Relaxed structures: P6/mmm La10Si8O3(10-10) on Fm-3m Ag(110)

2 cells of La10Si8O3(10-10) on 9 of Ag(110), with [0001] along [3-3-2]; the film is strained by +4.1% and −0.1% in the plane and −1.4% along its normal. The learned potential PET-MAD placed the film on the substrate, for up to three pairs of terminations. DFT then relaxed up to 6 Å on each side of the interface, with the rest of the substrate held and the rest of the film rigid, and the same atoms of each slab alone.

The interface (72 Ag, 40 La, 12 O and 32 Si atoms), relaxed in r2SCAN+rVV10:
156
Lattice="8.6606 4.0827 0 -8.6606 8.1653 0 0 0 43.2" pbc="T T F"
Ag -1.443 2.042 6.753
Ag 1.444 2.042 6.753
Ag 4.331 2.042 6.753
Ag -4.33 6.125 6.753
Ag -1.443 6.125 6.753
Ag 1.444 6.125 6.753
Ag 4.331 6.125 6.753
Ag -1.443 10.208 6.753
Ag 1.444 10.208 6.753
Ag 0.003 0.001 8.077
Ag -2.884 4.084 8.077
Ag 0.003 4.084 8.077
Ag 2.89 4.084 8.077
Ag 5.777 4.084 8.077
Ag -5.771 8.166 8.077
Ag -2.884 8.166 8.077
Ag 0.003 8.166 8.077
Ag 2.89 8.166 8.077
Ag -1.439 2.042 9.577
Ag 1.448 2.042 9.577
Ag -4.326 6.125 9.577
Ag -1.439 6.125 9.577
Ag 1.448 6.125 9.577
Ag 4.335 6.125 9.577
Ag -4.326 10.207 9.577
Ag -1.439 10.208 9.577
Ag 1.448 10.208 9.577
Ag 0.001 0.001 11
Ag -2.886 4.083 11
Ag 0.001 4.083 11
Ag 2.888 4.083 11
Ag 5.774 4.083 11
Ag -5.773 8.166 11
Ag -2.886 8.166 11
Ag 0.001 8.166 11
Ag 2.888 8.166 11
Ag 4.304 2.066 12.441
Ag 1.486 6.049 12.391
Ag -4.362 6.13 12.449
Ag -1.46 6.114 12.364
Ag 4.377 6.097 12.428
Ag -1.45 2.085 12.496
Ag 1.434 2.075 12.482
Ag -1.431 10.21 12.463
Ag 1.461 10.254 12.521
Ag 0.138 8.081 13.718
Ag 2.974 8.081 13.812
Ag -2.984 8.185 13.781
Ag -0.05 0.05 13.883
Ag -0.076 4.15 13.943
Ag 5.825 4.092 13.915
Ag 2.939 4.081 13.967
Ag -2.857 4.164 13.981
Ag -5.859 8.23 14.053
Ag -1.443 6.397 15.131
Ag 1.455 6.044 15.264
Ag -4.501 6.07 15.333
Ag 4.437 6.229 15.317
Ag -1.18 9.824 15.29
Ag -4.158 10.242 15.287
Ag 1.291 2.242 15.357
Ag -1.478 2.115 15.507
Ag 1.542 9.085 15.886
Ag -7.731 7.497 16.339
Ag -3.127 8.091 16.665
Ag 6.602 3.675 16.754
Ag 3.66 4.149 16.882
Ag -5.894 9.333 17.284
La -1.863 4.99 17.671
Ag -0.06 1.205 17.941
La 2.657 7.157 17.886
Ag 1.299 3.649 18.088
Ag 5.74 5.848 18.125
O -4.082 4.537 18.435
O 0.267 6.629 18.423
Ag -3.677 10.343 18.444
La -0.66 8.772 18.553
La -5.15 6.667 18.694
Si 3.611 4.686 19.459
Si -0.817 2.9 19.621
Si -2.482 6.825 20.511
Si -3.435 8.997 20.524
Si 0.879 11.081 20.483
La 2.199 1.844 20.591
La 6.6 3.986 20.621
La 0.505 5.786 20.57
Si 1.824 8.878 20.569
La -3.738 3.786 20.686
La -0.781 8.935 22.54
La 3.538 4.862 22.555
Si -2.006 5.732 22.588
La -5.12 6.888 22.552
Si 2.305 7.739 22.599
Si -8.2 8.094 22.569
Si -3.864 10.141 22.569
La -0.767 2.831 22.673
O 5.709 5.891 22.724
O 1.405 3.82 22.833
La 2.187 1.922 24.546
La -3.748 3.718 24.545
La 6.517 3.963 24.546
La 0.582 5.76 24.545
Si -2.475 6.828 24.615
Si 1.856 8.87 24.615
Si -3.411 9.016 24.616
Si 0.919 11.057 24.616
Si -0.777 2.819 25.713
Si 3.553 4.861 25.713
La -5.109 6.899 26.512
La -0.779 8.94 26.512
La 0.305 0.264 27.248
La 4.635 2.305 27.248
O -4.03 4.356 27.239
La -1.86 5.372 27.248
O 0.3 6.397 27.239
La 2.47 7.413 27.248
O 2.466 1.292 27.253
O 6.796 3.333 27.253
La 1.386 3.84 27.982
La 5.717 5.881 27.982
Si -2.94 7.923 28.783
Si 1.391 9.965 28.783
Si -0.308 1.729 29.882
Si 4.023 3.77 29.882
Si -1.247 3.917 29.879
Si 3.083 5.958 29.879
La -4.304 4.98 29.951
La 0.026 7.021 29.951
La -5.916 8.826 29.951
La -1.586 10.868 29.951
La -2.932 7.892 31.81
La 1.398 9.934 31.81
Si 0.176 0.551 31.88
Si 4.506 2.592 31.88
La 1.379 3.841 31.933
La 5.709 5.883 31.933
O -5.008 6.686 31.926
O -0.678 8.727 31.926
Si -1.687 4.986 31.989
Si 2.643 7.027 31.989
La -5.893 8.759 33.817
La -1.563 10.8 33.817
La -4.322 5.151 33.888
La 0.009 7.192 33.888
Si -0.31 1.663 33.967
Si 4.021 3.704 33.967
Si -1.275 3.873 34.097
Si 3.055 5.915 34.097
Si -2.94 8.005 34.826
Si 1.39 10.046 34.826
La 1.45 3.564 35.679
La 5.781 5.606 35.679
O 2.385 1.528 36.305
O 6.716 3.569 36.305
La -8.235 8.149 36.473
La -3.904 10.191 36.473

The strained slab of P6/mmm La10Si8O3(10-10) alone (40 La, 12 O and 32 Si atoms), relaxed in r2SCAN+rVV10:
84
Lattice="8.6606 4.0827 0 -8.6606 8.1653 0 0 0 32" pbc="T T F"
La -1.698 5.073 6.739
La 2.632 7.114 6.74
O -4.066 4.542 7.023
O 0.264 6.583 7.023
La -5.014 6.622 7.554
La -0.684 8.663 7.554
Si -0.766 2.913 8.434
Si 3.565 4.954 8.434
Si -3.423 9.016 9.155
Si 0.907 11.057 9.155
Si -2.455 6.788 9.271
Si 1.875 8.83 9.271
La 2.199 2.017 9.36
La 6.529 4.058 9.36
La -3.712 3.654 9.455
La 0.618 5.694 9.456
La -5.101 6.904 11.308
Si -8.185 8.077 11.275
La -0.771 8.946 11.308
Si -3.856 10.118 11.275
La -0.756 2.81 11.42
O 1.427 3.797 11.434
La 3.574 4.853 11.42
Si -1.997 5.708 11.371
O 5.758 5.836 11.434
Si 2.334 7.75 11.37
La 2.196 1.936 13.3
La -3.739 3.733 13.299
La 6.526 3.978 13.3
La 0.592 5.774 13.299
Si -2.465 6.843 13.37
Si 1.865 8.884 13.37
Si -3.401 9.031 13.37
Si 0.929 11.072 13.37
Si -0.767 2.834 14.467
Si 3.563 4.875 14.467
La -5.1 6.913 15.266
La -0.769 8.954 15.266
La 0.315 0.279 16.002
O 2.475 1.306 16.007
La 4.645 2.32 16.002
O 6.806 3.347 16.007
O -4.021 4.37 15.993
La -1.851 5.387 16.002
O 0.31 6.412 15.993
La 2.48 7.428 16.002
La 1.396 3.854 16.736
La 5.726 5.895 16.736
Si -2.93 7.938 17.537
Si 1.4 9.979 17.537
Si -0.298 1.743 18.636
Si 4.032 3.785 18.636
Si -1.238 3.931 18.633
Si 3.092 5.972 18.633
La -4.295 4.994 18.705
La 0.035 7.036 18.705
La -5.907 8.841 18.705
La -1.576 10.882 18.705
Si 0.185 0.565 20.634
Si 4.516 2.607 20.634
La -2.923 7.907 20.564
La 1.407 9.948 20.564
La 1.388 3.856 20.687
Si -1.678 5 20.743
La 5.719 5.897 20.687
O -4.999 6.701 20.68
Si 2.653 7.041 20.743
O -0.669 8.742 20.68
La -4.312 5.165 22.642
La 0.018 7.207 22.642
La -5.884 8.773 22.571
La -1.554 10.814 22.571
Si -0.3 1.677 22.721
Si 4.03 3.719 22.721
Si -1.266 3.888 22.851
Si 3.065 5.929 22.851
Si -2.93 8.019 23.58
Si 1.4 10.061 23.58
La 1.46 3.579 24.433
La 5.79 5.62 24.433
O 2.395 1.542 25.059
O 6.725 3.583 25.059
La -8.225 8.164 25.227
La -3.895 10.205 25.227

The interface (72 Ag, 40 La, 12 O and 32 Si atoms), relaxed in r2SCAN+rVV10:
156
Lattice="8.6606 4.0827 0 -8.6606 8.1653 0 0 0 43.2" pbc="T T F"
Ag -1.443 2.042 7.227
Ag 1.444 2.042 7.227
Ag 4.331 2.042 7.227
Ag -4.33 6.125 7.227
Ag -1.443 6.125 7.227
Ag 1.444 6.125 7.227
Ag 4.331 6.125 7.227
Ag -1.443 10.208 7.227
Ag 1.444 10.208 7.227
Ag 0.003 0.001 8.55
Ag -2.884 4.084 8.55
Ag 0.003 4.084 8.55
Ag 2.89 4.084 8.55
Ag 5.777 4.084 8.55
Ag -5.771 8.166 8.55
Ag -2.884 8.166 8.55
Ag 0.003 8.166 8.55
Ag 2.89 8.166 8.55
Ag -1.439 2.042 10.05
Ag 1.448 2.042 10.05
Ag -4.326 6.125 10.05
Ag -1.439 6.125 10.05
Ag 1.448 6.125 10.05
Ag 4.335 6.125 10.05
Ag -4.326 10.207 10.05
Ag -1.439 10.208 10.05
Ag 1.448 10.208 10.05
Ag 0.001 0.001 11.473
Ag -2.886 4.083 11.473
Ag 0.001 4.083 11.473
Ag 2.888 4.083 11.473
Ag 5.774 4.083 11.473
Ag -5.773 8.166 11.473
Ag -2.886 8.166 11.473
Ag 0.001 8.166 11.473
Ag 2.888 8.166 11.473
Ag -1.429 2.096 12.891
Ag -4.352 6.12 12.923
Ag -1.464 6.085 12.941
Ag 1.431 6.132 12.904
Ag 4.351 6.117 12.874
Ag -1.446 10.192 12.861
Ag 1.461 10.201 12.926
Ag 1.467 2.08 12.988
Ag 4.31 2.054 12.971
Ag -8.612 8.171 14.201
Ag 5.818 4.107 14.304
Ag -2.917 8.12 14.263
Ag -0.051 8.113 14.342
Ag 2.925 8.116 14.292
Ag 2.794 4.147 14.424
Ag 0.006 4.162 14.409
Ag -2.836 4.101 14.507
Ag -5.792 8.239 14.563
Ag -1.505 10.125 15.618
Ag -1.269 2.007 15.732
Ag 4.341 6.077 15.67
Ag -4.294 6.143 15.805
Ag 1.5 9.945 15.78
Ag 4.235 2.363 15.89
Ag 1.384 6.306 15.892
Ag -1.491 6.234 16.072
Ag 1.519 2.05 16.184
Ag 0.052 11.942 16.843
Ag -3.219 8.391 16.974
Ag 3.228 8.142 17.087
Ag -0.011 4.165 17.22
Ag 5.773 4.332 17.207
Ag -2.691 3.487 17.582
Ag 2.85 4.616 17.626
Ag -5.948 7.718 17.636
Ag -1.768 10.3 18.324
La 0.929 8.861 18.931
La 3.865 2.16 19.305
Si 5.079 5.497 19.343
Si -0.129 5.738 19.258
La -3.223 6.527 19.254
La -0.346 0.739 19.445
Si 4.115 7.723 19.395
Si 0.986 3.572 19.451
Si -6.169 7.554 20.302
Si -1.79 9.453 20.62
La 2.532 5.68 21.133
La -1.871 3.58 21.201
La 5.763 3.974 21.903
La -0.686 7.003 21.949
O -0.692 0.876 22.007
La 1.472 2.011 22.014
O 3.73 2.72 22.02
La -5.136 5.07 21.958
O -2.846 5.885 22.095
O 1.503 7.944 22.264
La -3.961 8.6 22.741
La 0.34 10.648 22.733
Si 4.719 6.511 23.52
Si 0.378 4.477 23.566
Si -5.66 6.471 24.617
Si -1.33 8.513 24.617
Si -6.6 8.659 24.614
Si -2.27 10.701 24.614
La -0.996 1.557 24.686
La 3.334 3.599 24.686
La -2.608 5.404 24.686
La 1.722 7.445 24.686
Si 1.587 1.612 26.661
O -1.803 3.483 26.66
Si 5.917 3.654 26.661
La 0.366 4.499 26.654
Si -5.188 5.346 26.655
O 2.528 5.525 26.66
La 4.697 6.541 26.654
Si -0.858 7.387 26.655
La -3.965 8.584 26.658
La 0.365 10.625 26.658
La -1.001 1.561 28.63
La 3.33 3.602 28.63
La -2.605 5.399 28.629
La 1.725 7.44 28.629
Si -5.662 6.468 28.699
Si -1.332 8.509 28.699
Si -6.598 8.655 28.7
Si -2.268 10.697 28.7
Si 0.366 4.5 29.797
Si 4.696 6.541 29.797
La -3.966 8.579 30.596
La 0.364 10.62 30.596
O -0.721 0.931 31.337
La 1.448 1.945 31.332
O 3.609 2.972 31.337
La 5.778 3.986 31.332
La -5.047 5.011 31.332
O -2.887 6.037 31.323
La -0.717 7.053 31.332
O 1.443 8.078 31.323
La -1.801 3.474 32.055
La 2.529 5.515 32.055
Si -6.134 7.56 32.882
Si -1.804 9.601 32.882
Si 0.835 3.398 33.985
Si 5.166 5.439 33.985
Si -0.102 5.583 33.974
Si 4.228 7.625 33.974
La 3.889 2.281 34.092
La 8.219 4.322 34.092
La -3.161 6.724 34.094
La 1.17 8.765 34.094
O -3.974 8.577 35.509
O 0.357 10.618 35.509
La -1.799 3.479 35.864
La 2.531 5.52 35.864
Si 1.256 2.342 36.011
Si 5.587 4.383 36.011
Si -4.854 4.611 35.998
Si -0.523 6.652 35.998
La -6.123 7.566 36.035
La -1.793 9.607 36.035

The strained slab of P6/mmm La10Si8O3(10-10) alone (40 La, 12 O and 32 Si atoms), relaxed in r2SCAN+rVV10:
84
Lattice="8.6606 4.0827 0 -8.6606 8.1653 0 0 0 30.24" pbc="T T F"
La 3.891 2.383 6.779
Si 0.824 3.424 6.808
La 8.221 4.425 6.779
Si 5.154 5.466 6.808
Si -0.099 5.602 6.816
La -3.168 6.649 6.783
Si 4.231 7.643 6.816
La 1.163 8.69 6.783
Si -6.133 7.577 7.584
Si -1.803 9.618 7.584
La -1.803 3.494 8.512
La 2.527 5.535 8.512
O -0.616 0.684 9.181
O 3.714 2.725 9.181
O -2.991 6.309 9.184
O 1.339 8.351 9.184
La 1.437 1.958 9.358
La 5.767 3.999 9.358
La -5.044 5.034 9.359
La -0.714 7.075 9.359
La -3.968 8.599 10.084
La 0.363 10.641 10.084
Si 0.362 4.515 10.938
Si 4.693 6.557 10.938
Si -5.662 6.486 12.027
Si -1.332 8.527 12.027
Si -6.602 8.674 12.024
Si -2.272 10.715 12.024
La -0.998 1.572 12.096
La 3.332 3.613 12.096
La -2.61 5.418 12.096
La 1.72 7.46 12.096
Si 1.585 1.627 14.071
O -1.805 3.498 14.07
Si 5.915 3.668 14.071
La 0.364 4.514 14.064
Si -5.19 5.361 14.065
O 2.526 5.539 14.07
La 4.694 6.555 14.064
Si -0.86 7.402 14.065
La -3.967 8.598 14.068
La 0.363 10.64 14.068
La -1.003 1.576 16.04
La 3.327 3.617 16.04
La -2.607 5.414 16.039
La 1.723 7.455 16.039
Si -5.664 6.482 16.109
Si -1.334 8.524 16.109
Si -6.6 8.67 16.11
Si -2.27 10.711 16.11
Si 0.364 4.515 17.207
Si 4.694 6.556 17.207
La -3.968 8.594 18.006
La 0.362 10.635 18.006
O -0.723 0.946 18.747
La 1.446 1.96 18.742
O 3.607 2.987 18.747
La 5.776 4.001 18.742
La -5.049 5.026 18.741
O -2.889 6.051 18.733
La -0.719 7.067 18.741
O 1.441 8.093 18.733
La -1.803 3.488 19.465
La 2.527 5.53 19.465
Si -6.136 7.574 20.292
Si -1.806 9.616 20.292
Si 0.833 3.413 21.395
Si 5.164 5.454 21.395
Si -0.104 5.598 21.385
Si 4.226 7.639 21.385
La 3.887 2.296 21.502
La 8.217 4.337 21.502
La -3.163 6.738 21.504
La 1.168 8.78 21.504
O -3.976 8.591 22.919
O 0.355 10.633 22.919
La -1.801 3.493 23.274
La 2.529 5.535 23.274
Si 1.254 2.356 23.421
Si 5.584 4.398 23.421
Si -4.856 4.625 23.408
Si -0.525 6.667 23.408
La -6.125 7.58 23.445
La -1.795 9.621 23.445

The interface (72 Ag, 40 La, 12 O and 32 Si atoms), relaxed in r2SCAN+rVV10:
156
Lattice="8.6606 4.0827 0 -8.6606 8.1653 0 0 0 43.2" pbc="T T F"
Ag -1.443 2.042 7.221
Ag 1.444 2.042 7.221
Ag 4.331 2.042 7.221
Ag -4.33 6.125 7.221
Ag -1.443 6.125 7.221
Ag 1.444 6.125 7.221
Ag 4.331 6.125 7.221
Ag -1.443 10.208 7.221
Ag 1.444 10.208 7.221
Ag 0.003 0.001 8.544
Ag -2.884 4.084 8.544
Ag 0.003 4.084 8.544
Ag 2.89 4.084 8.544
Ag 5.777 4.084 8.544
Ag -5.771 8.166 8.544
Ag -2.884 8.166 8.544
Ag 0.003 8.166 8.544
Ag 2.89 8.166 8.544
Ag -1.439 2.042 10.044
Ag 1.448 2.042 10.044
Ag -4.326 6.125 10.044
Ag -1.439 6.125 10.044
Ag 1.448 6.125 10.044
Ag 4.335 6.125 10.044
Ag -4.326 10.207 10.044
Ag -1.439 10.208 10.044
Ag 1.448 10.208 10.044
Ag 0.001 0.001 11.467
Ag -2.886 4.083 11.467
Ag 0.001 4.083 11.467
Ag 2.888 4.083 11.467
Ag 5.774 4.083 11.467
Ag -5.773 8.166 11.467
Ag -2.886 8.166 11.467
Ag 0.001 8.166 11.467
Ag 2.888 8.166 11.467
Ag 1.429 10.162 12.837
Ag -1.432 2.06 12.891
Ag 1.443 2.101 12.906
Ag -1.474 6.12 12.948
Ag 1.432 6.119 12.916
Ag 4.363 6.142 12.896
Ag 4.358 2.072 12.97
Ag -4.303 6.11 12.999
Ag -1.491 10.154 12.97
Ag -5.79 8.188 14.155
Ag 0.021 12.187 14.216
Ag 2.874 8.146 14.299
Ag -2.83 4.057 14.409
Ag 0.051 4.108 14.408
Ag 5.804 4.137 14.412
Ag 2.961 4.173 14.362
Ag -0.089 8.11 14.36
Ag -2.953 8.126 14.612
Ag 1.502 10.093 15.593
Ag -1.149 1.929 15.7
Ag 1.731 2.138 15.761
Ag 4.21 6.335 15.819
Ag -1.452 5.99 15.942
Ag 1.406 6.147 15.852
Ag 4.523 2.172 16.038
Ag -1.389 10.319 15.996
Ag -4.363 5.328 16.457
Ag -5.272 7.875 16.701
Ag -8.096 8.184 16.939
Ag 2.872 4.26 17.236
Ag 0.086 8.146 17.154
Ag -2.48 3.632 17.324
Ag 5.668 4.541 17.303
Ag -2.65 8.008 17.612
Ag 0.19 2.714 18.09
Ag 2.085 9.99 18.27
Si -4.186 6.483 19.189
La 3.321 7.185 19.22
La -5.428 9.453 19.234
Si -2.139 2.093 19.305
La -1.011 11.379 19.315
La -0.956 5.521 19.351
Si 1.969 4.043 19.491
Si 0.247 8.626 19.539
O -3.22 10.406 20.058
O -7.516 8.383 20.152
Si -2.75 3.191 21.346
La 4.678 4.06 21.305
Si -3.654 5.399 21.291
La -2.455 8.599 21.322
La 0.342 2.036 21.389
Si 1.617 5.261 21.436
La -6.716 6.594 21.417
Si 0.69 7.414 21.464
Si -5.34 9.393 22.628
Si -1.055 11.437 22.62
La -1.041 5.311 23.279
La 3.323 7.353 23.272
O 0.049 2.767 24.072
La 2.219 3.783 24.081
O 4.379 4.809 24.072
La 6.55 5.824 24.081
La -4.276 6.841 24.082
O -2.115 7.868 24.087
La 0.054 8.882 24.082
O 2.215 9.909 24.087
La -7.525 8.375 24.816
La -3.195 10.416 24.816
Si -3.191 4.293 25.617
Si 1.14 6.335 25.617
Si 2.832 2.328 26.713
Si 7.162 4.369 26.713
Si -4.889 8.305 26.716
Si -0.559 10.347 26.716
La -0.225 3.391 26.785
La 4.105 5.432 26.785
La -1.837 7.238 26.785
La 2.494 9.279 26.785
Si 2.358 3.446 28.76
La -3.193 4.292 28.753
O -1.031 5.317 28.759
Si 6.688 5.488 28.76
La 1.138 6.333 28.753
Si -4.417 7.18 28.754
O 3.299 7.359 28.759
La -7.524 8.376 28.757
Si -0.087 9.221 28.754
La -3.194 10.418 28.757
La -0.229 3.395 30.729
La 4.101 5.436 30.729
La -1.834 7.233 30.728
La 2.496 9.274 30.728
Si 2.834 2.324 30.799
Si 7.164 4.365 30.799
Si -4.891 8.302 30.798
Si -0.56 10.343 30.798
Si -3.199 4.293 31.877
Si 1.131 6.334 31.877
La -7.527 8.372 32.701
La -3.197 10.414 32.701
La 2.186 3.834 33.396
La 6.516 5.875 33.396
La -4.253 6.789 33.397
La 0.077 8.831 33.397
O 0.125 2.587 33.635
O 4.455 4.628 33.635
O -2.196 8.052 33.624
O 2.135 10.094 33.624
La -1.029 5.305 34.361
La 3.301 7.346 34.361
Si -5.364 9.387 35.134
Si -1.034 11.428 35.134
La 0.338 2.154 35.942
La 4.668 4.196 35.942
La -6.737 6.422 35.932
La -2.407 8.463 35.932
Si -2.723 3.186 36.029
Si 1.608 5.228 36.029
Si -3.662 5.369 36.006
Si 0.668 7.411 36.006

The strained slab of P6/mmm La10Si8O3(10-10) alone (40 La, 12 O and 32 Si atoms), relaxed in r2SCAN+rVV10:
84
Lattice="8.6606 4.0827 0 -8.6606 8.1653 0 0 0 30.24" pbc="T T F"
La -5.364 9.396 6.734
La -1.034 11.437 6.734
Si 2.059 4.12 6.862
La -1.034 5.313 6.944
Si 6.39 6.162 6.862
Si -4.127 6.505 6.864
La 3.297 7.354 6.944
Si 0.203 8.546 6.864
O -7.531 8.374 7.334
O -3.2 10.415 7.334
La 0.336 2.064 8.715
La 4.667 4.106 8.715
La -6.736 6.521 8.716
La -2.405 8.563 8.716
Si -2.744 3.195 8.856
Si 1.586 5.236 8.856
Si -3.654 5.388 8.858
Si 0.676 7.429 8.858
Si -5.365 9.394 9.985
Si -1.034 11.435 9.985
La -1.032 5.309 10.787
La 3.298 7.35 10.787
O 0.045 2.767 11.49
La 2.215 3.783 11.499
O 4.375 4.808 11.49
La 6.545 5.824 11.499
La -4.281 6.84 11.5
O -2.12 7.867 11.504
La 0.05 8.881 11.5
O 2.211 9.909 11.504
La -7.53 8.374 12.233
La -3.2 10.415 12.233
Si -3.195 4.293 13.034
Si 1.135 6.334 13.034
Si 2.828 2.327 14.13
Si 7.158 4.368 14.13
Si -4.894 8.305 14.133
Si -0.563 10.346 14.133
La -0.23 3.39 14.202
La 4.101 5.432 14.202
La -1.841 7.237 14.202
La 2.489 9.278 14.202
Si 2.353 3.446 16.177
La -3.197 4.291 16.171
O -1.036 5.317 16.177
Si 6.684 5.487 16.177
La 1.133 6.333 16.171
Si -4.421 7.179 16.171
O 3.295 7.358 16.177
La -7.529 8.376 16.175
Si -0.091 9.221 16.171
La -3.198 10.417 16.175
La -0.234 3.394 18.146
La 4.096 5.436 18.146
La -1.839 7.232 18.145
La 2.492 9.273 18.145
Si 2.829 2.323 18.216
Si 7.159 4.365 18.216
Si -4.895 8.301 18.216
Si -0.565 10.342 18.216
Si -3.204 4.292 19.294
Si 1.127 6.333 19.294
La -7.532 8.372 20.119
La -3.202 10.413 20.119
La 2.181 3.833 20.813
La 6.511 5.874 20.813
La -4.258 6.789 20.815
La 0.072 8.83 20.815
O -2.2 8.052 21.041
O 2.13 10.093 21.041
O 0.12 2.586 21.053
O 4.451 4.628 21.053
La -1.034 5.304 21.778
La 3.297 7.345 21.778
Si -5.369 9.386 22.551
Si -1.039 11.427 22.551
La -6.742 6.421 23.349
La -2.412 8.462 23.349
La 0.334 2.154 23.36
Si -2.727 3.186 23.446
La 4.664 4.195 23.36
Si 1.603 5.227 23.446
Si -3.666 5.369 23.423
Si 0.664 7.41 23.423
